Relaxed structures: amorphous SiO2/HfO2 with an oxide layer of 75% Y and 25% Ag

Each slab has the added oxide between SiO2 below and HfO2 above. Learned potentials melted, quenched and relaxed it. DFT then relaxed only its middle, for up to 12 steps.

A slab (Ag2Hf24O106Si24Y6), relaxed in r2SCAN:
162
Lattice="10.5 0 0 0 10.5 0 0 0 29" pbc="T T F"
O 6.747 2.186 5.35
O 5.884 4.93 5.264
O 7.482 9.965 5.416
O 4.007 6.961 5.548
O 6.456 7.503 5.562
O 4.28 2.982 5.713
O 2.395 1.121 5.832
O 2.08 8.963 5.756
Si 5.82 3.424 5.919
O 1.711 3.65 5.916
O 1.597 6.34 5.885
Si 5.43 6.338 5.991
Si 7.099 0.85 6.216
Si 2.645 7.499 6.238
Si 7.484 8.54 6.228
O 9.919 5.189 6.335
O 8.898 7.745 6.274
Si 2.865 2.581 6.353
Si 1.023 4.974 6.527
Si 1.762 10.338 6.587
O 0.201 0.15 6.916
O 5.765 0.5 7.116
O 8.332 1.097 7.236
Si 9.241 6.435 7.165
O 6.34 3.605 7.46
O 5.428 6.012 7.606
O 2.886 7.628 7.842
O 7.07 8.876 7.776
O 7.943 5.783 7.856
Si 9.657 0.679 8.046
O 3.097 2.569 7.952
O 2.472 10.2 8.03
O 1.308 4.886 8.129
Si 6.574 5.019 8.243
O 10.321 6.966 8.286
Si 6.027 9.979 8.366
O 10.076 2.051 8.841
Si 3.154 8.936 8.764
O 4.735 9.194 8.894
Si 0.523 5.86 9.242
O 9.563 10.143 9.332
Si 3.173 2.389 9.529
O 6.752 0.155 9.612
O 6.581 4.642 9.81
O 1.854 1.562 9.97
O 2.4 8.684 10.14
Si 0.427 2.253 10.214
O 3.297 3.864 10.18
O 9.711 5.573 10.18
O 4.306 1.489 10.255
O 1.721 6.061 10.314
O 0.807 3.693 10.804
Si 9.703 10.38 10.946
O 7.13 2.257 11.014
Si 2.149 4.644 11.01
Si 6.913 0.669 11.113
Si 6.841 3.854 11.216
O 10.133 1.395 11.318
Si 1.974 9.09 11.633
O 0.321 9.412 11.626
O 8.222 10.276 11.7
Si 4.098 0.986 11.818
Si 9.321 5.589 11.753
O 8.266 4.323 11.925
O 5.614 0.346 12.037
O 2.954 10.34 11.98
O 5.778 4.229 12.324
O 8.5 6.852 12.306
O 2.62 4.949 12.498
O 2.196 7.934 12.691
O 0.018 5.325 12.784
O 3.714 2.1 12.906
O 6.335 8.455 13.611
Hf 1.465 6.393 13.683
Y 8.548 8.425 13.782
Y 4.147 4.114 13.905
Y 7.37 4.883 14.099
Ag 2.561 0.871 14.413
Ag 5.431 10.307 14.353
O 5.381 5.927 14.469
O 0.046 7.513 14.63
O 6.242 3.204 14.801
Si 5.883 7.452 14.801
O 2.635 5.744 15.069
O 7.448 7.021 15.293
O 9.137 9.626 15.609
O 1.791 9.837 15.632
O 9.28 1.952 15.699
O 8.899 4.965 15.667
O 4.775 8.043 15.799
O 4.59 0.729 16.025
O 3.877 3.518 16.172
Hf 0.393 8.682 16.232
Hf 5.585 2.316 16.413
Hf 9.818 3.563 16.708
Y 4.04 6.083 16.837
Hf 8.902 0.571 17.013
Y 3.541 9.551 17.236
O 1.174 4.028 17.313
Hf 8.07 6.299 17.268
O 6.273 5.122 17.381
O 7.056 1.197 17.459
O 1.857 8.041 17.546
O 7.205 8.014 17.748
O 2.347 1.158 17.886
O 9.876 7.2 17.901
Hf 2.937 3.109 17.965
O 10.349 9.937 18.038
O 8.956 4.608 18.212
O 9.859 1.996 18.254
O 4.909 2.49 18.405
O 4.385 7.597 18.351
O 3.858 4.784 18.737
O 4.87 10.104 18.896
Hf 0.882 0.992 19.193
Hf 0.728 8.07 19.194
Hf 5.984 8.243 19.245
Hf 5.809 4.536 19.285
Hf 6.149 1.029 19.362
Y 0.313 4.679 19.35
O 1.704 2.885 19.757
O 6.789 6.288 19.798
O 1.503 6.381 19.832
O 1.712 9.766 19.847
O 6.942 2.929 19.868
O 7.242 9.918 19.862
O 0.519 1.12 21.467
O 5.771 1.117 21.469
O 0.515 4.607 21.477
O 5.766 4.607 21.471
O 0.518 8.106 21.466
O 5.769 8.107 21.464
O 3.044 1.11 21.658
O 8.294 1.113 21.665
O 3.04 4.606 21.671
O 8.291 4.61 21.674
O 3.04 8.104 21.655
O 8.291 8.111 21.662
Hf 1.928 9.858 21.944
Hf 1.924 2.857 21.957
Hf 7.176 2.861 21.959
Hf 1.923 6.354 21.956
Hf 7.176 6.359 21.953
Hf 7.178 9.862 21.952
Hf 4.51 1.107 23.048
Hf 4.508 8.104 23.044
Hf 9.76 8.11 23.049
Hf 9.763 1.111 23.052
Hf 4.511 4.605 23.054
Hf 9.759 4.609 23.06
O 0.552 2.857 23.431
O 5.8 2.859 23.428
O 0.55 6.362 23.428
O 5.799 6.358 23.42
O 0.551 9.862 23.411
O 5.799 9.858 23.416
O 3.36 2.853 23.483
O 8.612 2.86 23.488
O 3.361 6.36 23.48
O 8.61 6.365 23.482
O 3.361 9.855 23.469
O 8.612 9.861 23.48

A slab (Ag2Hf24O106Si24Y6), relaxed in r2SCAN:
162
Lattice="10.5 0 0 0 10.5 0 0 0 29" pbc="T T F"
O 9.739 0.756 5.217
O 1.187 9.284 5.347
O 9.006 8.667 5.545
O 8.738 3.546 5.644
O 8.251 6.157 5.629
Si 10.173 9.781 5.803
O 3.973 8.956 5.946
O 2.245 6.961 6.004
O 6.047 0.08 6.062
Si 9.345 2.083 6.128
O 5.645 2.652 6.154
O 3.972 4.904 6.153
O 6.487 8.022 6.215
Si 2.411 8.58 6.219
Si 8.047 7.609 6.342
Si 8.325 4.835 6.566
Si 5.438 9.182 6.622
O 3.032 2.526 6.671
O 0.265 2.458 6.794
Si 4.377 3.445 6.785
Si 6.451 1.424 6.866
Si 2.793 5.747 6.932
O 8.058 1.578 6.988
Si 1.647 2.975 7.426
O 1.712 4.614 7.404
O 6.914 4.845 7.412
O 10.213 9.863 7.424
O 9.506 5.06 7.678
O 2.159 9.079 7.755
O 8.411 7.379 7.951
O 3.34 6.514 8.245
O 4.755 3.789 8.345
O 0.404 7.352 8.348
O 5.422 9.258 8.265
O 5.941 1.275 8.399
Si 0.667 8.96 8.368
Si 9.608 6.411 8.576
Si 6.05 4.673 8.793
O 1.731 2.239 8.855
Si 5.6 10.489 9.33
O 5.624 6.097 9.444
Si 4.175 6.739 9.566
O 7.096 3.892 9.712
O 0.455 9.485 9.871
O 6.965 10.133 10.146
O 9.488 6.121 10.16
O 4.342 0.185 10.258
Si 1.287 2.635 10.37
O 0.397 3.99 10.384
O 3.707 7.228 10.937
O 0.491 1.365 10.965
O 2.596 3.006 11.249
Si 0.082 10.331 11.201
Si 7.279 3.517 11.288
Si 9.975 5.004 11.263
O 7.5 1.912 11.422
Si 7.514 0.308 11.497
O 9.035 10.262 11.681
O 8.687 4.183 11.763
Ag 3.342 9.399 11.78
Ag 4.596 1.517 11.998
O 5.917 4.004 11.96
O 0.976 9.649 12.376
O 0.242 5.791 12.497
O 6.494 10.42 12.718
Si 2.455 3.411 12.843
O 2.787 5.088 12.984
Y 5.285 5.674 13.13
O 6.161 7.771 13.164
O 0.942 3.225 13.293
O 3.606 2.62 13.613
Si 1.477 5.93 13.613
O 7.411 5.51 13.651
O 1.883 7.545 13.72
Si 0.89 8.903 13.841
Si 6.011 9.245 13.788
O 9.938 8.483 14.278
O 4.527 9.445 14.417
Y 8.099 7.33 14.582
O 8.33 2.79 14.913
O 5.318 4.383 14.912
O 7.184 9.372 14.907
O 1.732 9.865 14.859
O 1.261 5.396 15.118
Y 0.024 3.395 15.239
Hf 7.284 4.413 15.263
Y 4.103 2.827 15.744
Y 7.938 0.749 15.77
O 9.037 5.494 15.767
O 1.949 2.391 15.882
Hf 3.236 8.802 15.856
O 6.511 6.519 15.992
O 10.031 1.136 16.084
O 5.943 1.61 16.247
O 3.529 7.025 16.5
Hf 1.269 0.76 16.729
O 1.525 9.238 17.279
O 4.161 9.647 17.404
O 0.228 4.177 17.503
O 7.276 4.388 17.492
O 4.127 4.572 17.503
Y 2.04 5.708 17.498
O 7.249 10.136 17.647
Hf 5.754 5.95 17.665
Hf 9.186 5.648 17.758
Hf 5.448 0.66 17.948
O 3.758 1.87 17.879
O 0.132 6.94 18.002
O 7.814 6.994 18.298
O 1.064 1.426 18.552
O 8.944 2.13 18.926
O 5.467 7.472 18.879
Hf 0.711 8.601 19.049
Hf 7.389 8.758 19.094
Hf 0.245 3.03 19.178
Hf 7.45 3.3 19.242
Hf 4.059 3.377 19.155
O 2.379 7.226 19.162
Hf 3.83 8.574 19.217
O 5.85 2.11 19.293
O 2.184 4.201 19.501
O 9.298 9.341 19.518
O 9.132 4.646 19.631
O 5.693 4.679 19.628
O 2.256 9.791 19.74
O 5.625 9.876 19.675
O 0.437 3.366 21.295
O 3.962 3.367 21.297
O 7.45 3.365 21.3
O 0.452 8.617 21.293
O 3.972 8.619 21.29
O 7.462 8.616 21.295
O 0.453 0.645 21.486
O 3.958 0.646 21.484
O 7.456 0.646 21.492
O 0.454 5.892 21.493
O 3.96 5.894 21.494
O 7.456 5.895 21.499
Hf 2.205 4.786 21.777
Hf 5.708 4.781 21.786
Hf 9.202 4.78 21.783
Hf 2.206 10.036 21.77
Hf 5.708 10.031 21.774
Hf 9.204 10.031 21.776
Hf 0.449 2.118 22.878
Hf 3.954 2.117 22.878
Hf 7.452 2.118 22.885
Hf 0.458 7.37 22.879
Hf 3.963 7.372 22.878
Hf 7.46 7.372 22.885
O 2.197 3.416 23.245
O 2.213 8.67 23.242
O 2.203 0.977 23.296
O 5.7 0.971 23.301
O 9.205 0.972 23.303
O 5.702 3.414 23.263
O 9.196 3.415 23.261
O 2.209 6.23 23.302
O 5.707 6.226 23.31
O 9.211 6.224 23.307
O 5.713 8.668 23.253
O 9.209 8.667 23.256

A slab (Ag2Hf24O106Si24Y6), relaxed in r2SCAN:
162
Lattice="10.5 0 0 0 10.5 0 0 0 29" pbc="T T F"
O 8.508 2.124 5.322
O 8 7.351 5.333
O 0.157 7.94 5.29
O 2.84 7.321 5.372
O 0.565 1.267 5.477
O 5.411 6.386 5.537
O 2.162 9.77 5.487
O 5.884 2.443 5.562
O 3.276 1.653 5.693
O 7.429 4.682 5.691
O 9.048 9.944 5.688
Si 1.643 8.293 5.87
Si 9.2 8.319 5.939
Si 9.534 1 5.955
Si 7.337 3.072 5.996
Si 6.974 6.236 6.009
Si 1.981 0.748 6.102
Si 3.934 6.487 6.232
Si 4.66 1.943 6.512
O 3.195 5.057 6.457
O 4.979 0.571 7.327
O 9.196 7.953 7.542
O 1.437 8.235 7.467
O 9.583 1.3 7.559
O 7.467 2.858 7.604
O 4.41 3.12 7.601
O 7.012 6.582 7.61
O 1.915 0.639 7.748
Si 3.121 4.091 7.745
O 4.149 7.168 7.673
O 1.792 3.168 7.877
O 7.395 0.229 8.174
Si 8.22 1.629 8.362
O 5.703 8.944 8.461
Si 5.835 0.018 8.58
Si 8.152 7.243 8.57
Si 1.863 1.843 8.839
Si 4.519 8.034 8.98
Si 1.762 8.343 9.012
O 3.124 4.877 9.132
O 9.144 6.03 9.116
O 3.212 9.036 9.236
O 3.168 1.806 9.752
O 7.712 8.075 9.821
O 0.516 8.942 9.814
O 0.641 1.603 9.92
O 8.274 2.192 9.909
O 5.493 0.647 10
O 2.083 7.022 9.951
Si 2.217 5.45 10.31
O 0.666 5.021 10.539
O 4.875 7.462 10.454
Si 9.704 5.762 10.584
Si 4.169 1.142 10.862
O 8.7 4.624 11.195
Si 8.415 3.024 11.285
Si 0.099 8.696 11.381
Si 0.317 1.211 11.465
O 9.699 7.221 11.455
O 3.101 5.174 11.61
O 3.617 10.358 11.637
Y 6.821 7.859 11.708
O 10.095 10.255 11.677
O 4.628 2.324 11.82
Y 3.361 8.315 11.95
O 9.729 2.333 12.038
O 1.566 1.534 12.435
O 1.269 8.418 12.413
O 7.441 2.813 12.576
O 7.472 9.481 13.042
Si 3.155 4.984 13.226
O 6.9 6.46 13.347
O 5.132 8.48 13.3
O 1.937 3.975 13.601
Y 5.425 2.486 13.683
O 3.115 6.541 13.693
Si 1.759 2.361 13.841
O 4.553 4.524 13.918
Si 6.255 9.467 14.076
Hf 8.919 2.753 14.151
O 5.494 0.351 14.433
O 9.235 4.548 14.353
O 3.12 1.846 14.545
O 0.325 2.12 14.618
Y 5.207 6.691 14.728
Ag 1.403 7.369 14.724
Y 8.512 6.501 14.755
O 7.281 2.433 15.338
O 6.595 8.632 15.445
O 3.549 8.368 15.727
Y 3.739 0.122 15.768
O 10.118 7.601 15.789
O 6.975 6.341 16.256
Ag 10.453 2.567 16.86
O 2.31 1.208 17.223
O 4.979 1.483 17.209
Hf 6.809 2.714 17.275
O 8.499 3.754 17.411
O 1.855 3.926 17.421
O 5.189 3.993 17.424
O 1.593 9.313 17.436
Hf 6.728 7.952 17.487
O 5.113 9.408 17.494
O 8.609 8.862 17.643
Hf 0.049 7.969 17.651
Hf 3.348 8.145 17.68
Hf 3.451 2.764 17.882
O 4.834 6.822 17.913
O 1.927 6.84 18.164
O 10.082 6.189 18.44
O 7.161 1.142 18.532
O 10.289 1.031 18.664
Hf 1.646 0.223 18.916
Hf 1.429 5.07 18.934
O 7.137 6.391 18.918
Hf 5.223 0.19 19
Hf 8.63 4.941 18.983
Hf 5.38 5.251 19.015
Hf 8.713 10.353 19.033
O 3.48 1.448 19.42
O 3.435 4.275 19.438
O 3.405 9.32 19.421
O 6.834 3.838 19.463
O 10.441 9.126 19.494
O 6.795 9.264 19.481
O 10.367 3.924 19.557
O 1.648 5.148 21.126
O 8.647 5.149 21.121
O 5.145 5.155 21.123
O 1.649 10.397 21.125
O 5.146 10.404 21.121
O 8.643 10.4 21.122
O 1.646 2.619 21.318
O 5.146 2.627 21.316
O 8.647 2.622 21.318
O 1.646 7.869 21.319
O 5.146 7.877 21.322
O 8.646 7.872 21.312
Hf 3.395 3.74 21.607
Hf 6.897 3.741 21.605
Hf 10.397 3.736 21.607
Hf 3.395 8.989 21.609
Hf 6.897 8.991 21.605
Hf 10.397 8.986 21.604
Hf 1.646 1.15 22.709
Hf 5.146 1.154 22.706
Hf 8.645 1.151 22.707
Hf 1.645 6.4 22.711
Hf 5.146 6.403 22.71
Hf 8.646 6.402 22.705
O 3.395 2.3 23.133
O 6.895 2.301 23.131
O 10.396 2.298 23.137
O 3.397 5.108 23.082
O 6.896 5.109 23.078
O 10.396 5.106 23.078
O 3.394 7.549 23.137
O 10.393 7.549 23.133
O 6.899 7.551 23.132
O 3.397 10.358 23.082
O 6.896 10.359 23.08
O 10.394 10.356 23.076

A slab (Ag2Hf24O106Si24Y6), relaxed in r2SCAN:
162
Lattice="10.5 0 0 0 10.5 0 0 0 29" pbc="T T F"
O 2.934 7.616 5.099
O 2.021 5.082 5.253
O 2.283 10.496 5.467
O 10.009 3.853 5.618
O 4.697 5.555 5.657
Si 3.159 6.142 5.783
O 1.854 2.555 5.872
O 7.084 4.106 5.873
Si 2.674 8.983 5.981
Si 1.091 3.98 6.051
O 6.705 0.15 6.231
O 4.266 1.364 6.439
O 9.384 10.019 6.428
Si 2.622 1.268 6.451
Si 8.585 3.684 6.464
Si 6.032 5.204 6.547
O 4.204 9.258 6.558
Si 5.177 0.056 6.838
O 8.49 2.088 6.808
O 6.965 6.523 6.801
O 1.292 8.655 6.812
Si 8.154 0.487 6.959
O 9.471 7.399 7.031
Si 10.236 8.835 7.224
O 2.877 6.383 7.37
O 1.141 4.42 7.617
O 8.774 4.814 7.645
Si 8.352 6.4 7.663
O 2.164 1.002 8.011
O 5.543 4.683 8.021
Si 2.068 5.465 8.433
O 5.476 10.496 8.401
O 8.065 0.122 8.537
O 10.206 9.215 8.804
O 3.157 4.244 9.019
Ag 4.086 8.352 8.966
O 7.952 6.82 9.132
O 5.335 2.511 9.238
Si 4.748 4.031 9.228
O 0.747 5.993 9.32
Si 2.199 0.865 9.63
Si 5.227 0.994 9.736
Si 9.098 10.073 9.681
O 3.066 6.613 9.799
O 3.704 0.811 10.163
O 1.674 9.931 10.16
O 1.394 2.068 10.318
O 9.557 0.978 10.444
O 5.359 4.719 10.544
O 10.104 3.875 10.606
Si 8.167 7.294 10.645
O 8.357 8.912 10.566
Si 0.13 5.418 10.689
Si 10.44 2.283 11.013
O 6.054 0.627 11.069
O 9.438 6.41 11.198
Si 2.759 6.6 11.369
O 6.777 6.85 11.4
O 1.475 5.552 11.746
Si 1.602 9.504 11.732
Si 5.682 5.684 11.767
O 2.482 8.103 11.887
O 0.049 9.194 12.061
O 4.153 6.274 12.213
O 10.464 2.359 12.615
Si 6.223 0.39 12.699
O 7.041 9.481 12.784
O 2.276 10.448 12.797
O 6.036 4.924 13.113
O 7.043 1.537 13.453
O 4.968 0.104 13.705
O 8.899 7.999 13.731
Si 10.228 8.979 13.664
Y 1.232 3.846 13.904
Si 7.407 8.57 14.054
Y 3.383 9.085 14.117
O 1.018 8.175 14.203
Y 8.959 1.981 14.345
O 3.316 4.034 14.314
Ag 8.001 5.612 14.253
O 6.312 7.386 14.351
O 9.945 10.418 14.364
Hf 4.57 5.464 14.506
O 9.402 4.13 14.696
O 3.361 6.995 14.976
O 1.065 5.447 15.43
O 7.391 9.282 15.516
O 0.52 2.485 15.621
Y 5.903 0.559 15.782
O 2.418 9.565 15.957
O 5.777 5.37 16.075
Hf 1.485 7.343 16.052
Y 0.672 0.279 16.276
O 7.761 1.595 16.326
O 4.948 9.075 16.414
Hf 6.331 7.615 16.513
O 10.332 8.649 16.484
Hf 10.297 4.384 16.57
O 8.088 6.451 16.94
O 4.257 1.085 17.108
O 8.597 3.83 17.726
O 0.283 6.413 17.742
O 2.565 7.737 17.737
O 1.125 3.686 17.934
Hf 6.807 4.984 17.936
Hf 9.307 7.887 17.933
Hf 3.523 9.636 17.851
O 9.846 0.533 18.029
O 5.506 6.713 18.147
Hf 8.381 1.812 18.224
O 1.95 0.38 18.276
Y 3.329 2.581 18.331
O 7.385 8.455 18.355
O 5.305 3.873 18.665
O 5.138 9.741 19.167
O 7.192 0.963 19.433
Hf 1.499 7.291 19.446
O 0.01 8.753 19.378
Hf 0.516 0.51 19.75
Hf 5.87 7.882 19.713
Hf 0.5 4.067 19.808
O 2.218 5.446 19.849
O 7.23 5.188 19.892
O 1.778 2.218 20.022
O 9.671 2.251 20.005
O 2.887 8.736 19.959
O 4.4 1.99 20.144
O 9.864 5.608 20.186
Hf 5.65 4.17 20.748
Hf 5.711 0.573 20.776
O 4.847 6.228 20.883
O 7.296 7.534 21.156
O 6.693 2.625 21.436
O 1.717 0.19 21.485
O 5.244 8.881 21.486
O 9.728 0.165 21.608
O 1.352 4.045 21.61
O 1.571 7.305 21.625
Hf 2.928 2.053 21.747
Hf 8.534 1.911 21.899
O 3.977 3.872 21.899
Hf 2.871 5.666 21.924
Hf 8.567 5.733 21.864
O 9.614 7.524 21.862
Hf 3.159 9.09 21.933
O 9.223 3.829 22.104
O 4.155 0.514 22.171
O 7.227 0.326 22.267
Hf 8.23 9.033 22.27
O 6.658 5.246 22.644
Hf 5.785 7.11 22.723
O 3.789 7.257 22.985
Hf 0.535 0.263 23.197
Hf 0.359 3.878 23.304
Hf 0.474 7.416 23.323
O 1.748 2.095 23.41
O 9.743 1.913 23.591
O 1.74 5.521 23.633
O 9.764 5.704 23.644
O 1.828 9.141 23.563
O 7.06 8.236 23.675
O 9.801 9.174 23.748

A slab (Ag2Hf24O106Si24Y6), relaxed in r2SCAN:
162
Lattice="10.5 0 0 0 10.5 0 0 0 29" pbc="T T F"
O 0.076 7.246 5.088
O 2.615 6.814 5.264
O 7.717 6.801 5.617
O 3.907 4.44 5.668
O 1.752 9.341 5.729
O 5.443 2.107 5.754
O 6.523 4.466 5.805
Si 1.427 7.761 5.839
O 3.986 0.092 5.914
O 5.176 6.732 5.906
Si 9.23 7.217 6.017
Si 3.738 6.014 6.096
O 6.92 10.473 6.1
Si 5.208 3.607 6.231
O 9.103 8.836 6.202
Si 5.449 0.635 6.434
Si 6.545 5.991 6.373
Si 2.524 10.424 6.661
O 1.488 1.186 6.887
Si 8.323 10.082 6.87
O 9.348 0.839 7.072
O 10.342 3.313 7.101
O 9.539 5.99 7.061
O 1.266 7.563 7.456
Si 0.108 1.765 7.582
O 3.376 6.123 7.681
O 5.057 3.62 7.848
Si 10.142 4.735 7.882
O 6.45 5.825 8.024
O 5.37 0.556 8.053
O 2.964 9.984 8.18
O 7.96 9.428 8.297
O 1.083 5.178 8.492
Si 2.001 6.512 8.452
Si 5.653 4.68 8.911
O 9.083 4.449 8.999
Si 4.172 0.146 9.059
O 0.038 1.689 9.226
O 10.385 8.915 9.501
Si 8.788 9.244 9.688
O 3.724 1.521 9.806
O 6.749 3.981 9.879
O 2.046 7.247 9.868
O 4.554 5.17 9.996
O 4.451 9.575 10.248
Si 8.275 4.14 10.311
O 8.735 0.151 10.493
Si 9.687 1.468 10.623
O 8.147 8.001 10.559
Si 0.943 8.23 10.551
O 8.711 2.734 10.941
Si 3.577 2.005 11.347
O 8.654 5.339 11.347
O 1.86 9.377 11.26
O 10.486 7.318 11.495
O 2.166 2.7 11.614
Si 4.63 4.833 11.62
Si 8.906 6.965 11.615
Si 3.468 9.482 11.568
O 4.648 3.165 11.737
O 0.072 1.341 11.956
O 3.673 0.542 12.222
O 3.867 8.014 12.17
O 3.258 5.449 12.287
O 5.886 5.552 12.324
Si 1.016 2.466 12.743
O 0.204 3.798 13.103
O 8.293 7.079 13.071
Si 3.174 6.812 13.195
Y 6.106 7.637 13.221
O 1.761 7.211 13.764
Y 8.923 4.587 13.898
O 1.636 1.79 14.079
O 4.798 9.352 14.123
O 4.342 6.674 14.344
Ag 4.956 4.422 14.73
Y 3.832 0.763 14.791
O 5.283 2.328 14.795
O 8.76 2.772 14.975
Ag 1.67 8.836 15.033
O 6.889 7.832 15.307
Y 0.079 1.612 15.749
Y 7.075 1.504 15.767
O 8.495 5.584 15.851
Y 4.737 8.264 16.003
O 1.968 0.098 16.131
O 8.943 0.321 16.238
O 5.409 0.002 16.316
Si 7.312 6.606 16.27
O 5.803 6 16.521
O 0.25 3.989 17.827
O 7.788 6.956 17.802
O 0.296 1.335 17.94
O 3.769 9.169 17.89
O 7.065 1.531 17.964
O 3.59 3.99 17.95
O 0.287 6.494 18.044
O 3.567 6.524 17.964
O 0.191 9.297 18.014
O 3.671 1.233 18.095
O 7.169 4.312 18.126
O 7.197 9.446 18.127
Hf 1.986 10.426 18.222
Hf 5.243 5.134 18.305
Hf 9.069 5.222 18.262
Hf 8.997 10.432 18.253
Hf 5.426 0.022 18.369
Hf 1.914 5.201 18.408
Hf 0.207 2.598 19.528
Hf 0.215 7.884 19.52
Hf 3.705 7.852 19.528
Hf 3.645 2.582 19.556
Hf 7.185 2.749 19.56
Hf 7.263 7.968 19.561
O 9.022 3.763 19.717
O 2.002 8.964 19.71
O 5.366 3.717 19.789
O 1.901 3.76 19.829
O 5.518 6.45 19.834
O 5.423 8.971 19.797
O 8.991 8.984 19.83
O 8.964 1.235 19.903
O 1.907 1.198 19.968
O 5.467 1.249 20.024
O 1.978 6.434 20.017
O 8.953 6.422 19.96
O 0.215 7.593 21.643
O 3.699 7.594 21.644
O 7.209 7.588 21.64
O 0.212 2.346 21.662
O 3.703 2.346 21.661
O 7.209 2.341 21.659
O 7.21 5.059 21.845
O 0.213 10.318 21.844
O 3.709 10.318 21.845
O 7.211 10.314 21.838
O 0.211 5.064 21.854
O 3.71 5.065 21.855
Hf 1.961 0.937 22.142
Hf 5.461 0.932 22.137
Hf 8.962 0.931 22.137
Hf 1.96 6.181 22.133
Hf 5.461 6.176 22.128
Hf 8.96 6.175 22.128
Hf 0.21 3.594 23.249
Hf 3.71 3.595 23.248
Hf 7.21 3.592 23.245
Hf 0.212 8.841 23.229
Hf 3.709 8.843 23.23
Hf 7.211 8.84 23.224
O 1.959 2.299 23.624
O 5.461 2.296 23.614
O 8.96 2.294 23.617
O 1.959 7.549 23.608
O 5.459 7.547 23.595
O 8.962 7.544 23.596
O 1.96 4.744 23.667
O 5.464 4.741 23.667
O 8.957 4.739 23.666
O 1.961 9.991 23.661
O 5.463 9.987 23.656
O 8.959 9.985 23.654

A slab (Ag2Hf24O106Si24Y6), relaxed in r2SCAN:
162
Lattice="10.5 0 0 0 10.5 0 0 0 29" pbc="T T F"
O 3.287 2.171 5.324
O 3.533 9.895 5.269
O 1.272 0.677 5.357
O 3.229 7.18 5.618
O 9.991 2.781 5.711
O 2.45 4.68 5.835
Si 2.821 0.724 5.872
O 5.011 3.895 6.012
O 9.232 0.253 6.061
Si 0.002 1.269 6.118
O 7.404 2.807 6.168
Si 3.462 3.5 6.231
Si 3.416 8.642 6.299
Si 2.376 6.126 6.529
Si 8.826 3.444 6.639
O 8.62 5.064 6.738
O 0.836 6.633 6.691
Si 6.089 3.212 7.016
O 1.993 8.897 7.095
O 4.726 8.61 7.232
O 7.237 9.408 7.186
O 6.768 6.92 7.432
Si 8.752 9.887 7.36
O 3.221 0.674 7.478
O 9.786 8.64 7.532
Si 0.744 7.982 7.621
O 0.48 1.343 7.678
O 5.498 1.942 7.838
O 3.233 3.182 7.83
Si 6.188 8.374 7.85
Si 7.53 5.58 7.854
O 3.021 6.167 8.044
O 6.457 4.384 8.067
O 9.069 2.975 8.181
Si 3.953 1.817 8.379
O 8.807 0.345 8.679
Si 9.789 1.639 8.738
O 1.1 7.6 9.17
O 8.296 5.789 9.253
Si 2.538 6.822 9.447
O 6.056 8.574 9.437
O 3.814 1.526 9.95
O 3.477 8.069 9.914
O 10.416 1.771 10.19
Ag 1.959 9.903 10.19
O 2.372 5.614 10.466
Si 4.944 8.466 10.625
O 10.318 4.954 10.67
Si 8.697 5.188 10.71
O 8.015 3.707 10.958
O 6.118 1.88 11.153
O 4.742 9.982 11.225
Si 4.686 1.124 11.315
Si 1.266 4.833 11.365
O 1.682 3.243 11.5
Si 0.683 1.938 11.602
O 5.228 7.31 11.637
Si 6.884 3.096 11.945
O 8.258 6.197 11.858
O 1.475 0.598 11.999
O 5.961 4.185 12.645
O 4.078 1.559 12.739
O 10.129 2.288 12.749
O 1.387 5.42 12.846
Y 6.449 6.364 13.07
O 7.569 2.266 13.263
Ag 10.136 6.641 13.342
Si 9.066 2.666 13.904
O 6.351 8.512 13.868
Y 2.471 0.342 14.038
Y 2.422 4.109 14.312
O 9.126 4.213 14.253
Y 5.561 1.878 14.637
O 8.386 7.111 14.674
O 4.71 6.334 14.846
O 4.434 0.116 14.933
Si 7.577 8.502 14.907
O 8.557 9.788 15.004
O 1.855 2.096 15.134
O 9.426 1.744 15.183
O 4.5 3.75 15.223
O 2.171 9.005 15.277
Y 4.522 8.539 15.507
O 1.506 5.293 15.664
Si 5.113 5.131 15.849
Y 9.164 5.409 16.022
Si 8.757 0.51 16.085
O 7.17 1.411 16.111
O 6.734 5.1 16.058
O 6.707 8.524 16.289
O 10.365 0.19 16.785
Hf 1.233 1.94 17.094
Hf 1.312 8.802 17.083
O 0.103 7.019 17.175
O 0.071 3.779 17.255
O 4.658 5.343 17.427
O 2.308 0.16 17.61
O 2.525 3.462 17.622
Hf 1.601 5.346 17.633
O 2.573 7.248 17.561
O 8.104 3.679 17.694
O 8.156 6.809 17.702
O 8.188 10.488 17.658
O 4.743 1.835 17.788
O 4.645 8.849 17.752
Hf 6.751 1.837 18.11
Hf 6.779 5.293 18.203
Hf 6.728 8.796 18.241
Hf 3.947 0.122 18.943
O 0.214 8.913 18.94
O 6.019 0.061 18.999
O 0.186 1.805 18.954
Hf 3.981 3.449 19.038
O 5.971 3.614 19.038
O 5.948 7.044 19.029
Hf 9.546 3.601 19.109
Hf 9.589 7.09 19.096
Hf 3.952 7.202 19.074
Hf 9.618 0.09 19.168
O 0.236 5.375 19.221
O 3.056 5.346 19.509
O 8.213 1.817 19.634
O 3.059 1.805 19.717
O 8.225 5.303 19.714
O 8.247 8.795 19.654
O 3.06 8.882 19.708
O 4.199 0.084 21.294
O 9.45 0.075 21.308
O 4.199 3.582 21.294
O 9.452 3.576 21.311
O 4.2 7.083 21.291
O 9.452 7.079 21.311
O 1.672 0.079 21.489
O 6.924 0.088 21.501
O 1.674 3.582 21.492
O 6.926 3.584 21.499
O 1.671 7.081 21.488
O 6.928 7.086 21.5
Hf 2.791 1.831 21.775
Hf 8.042 1.834 21.795
Hf 2.79 5.333 21.775
Hf 8.043 5.334 21.795
Hf 2.79 8.831 21.773
Hf 8.042 8.837 21.794
Hf 0.21 0.077 22.888
Hf 5.451 0.087 22.883
Hf 0.211 3.578 22.89
Hf 5.452 3.585 22.882
Hf 0.21 7.079 22.89
Hf 5.452 7.086 22.879
O 4.159 5.339 23.249
O 4.159 8.836 23.247
O 1.361 1.828 23.307
O 4.161 1.838 23.251
O 6.602 1.838 23.317
O 9.419 1.828 23.264
O 1.358 5.333 23.307
O 6.599 5.336 23.312
O 9.415 5.327 23.268
O 1.359 8.826 23.307
O 6.599 8.838 23.313
O 9.415 8.835 23.267
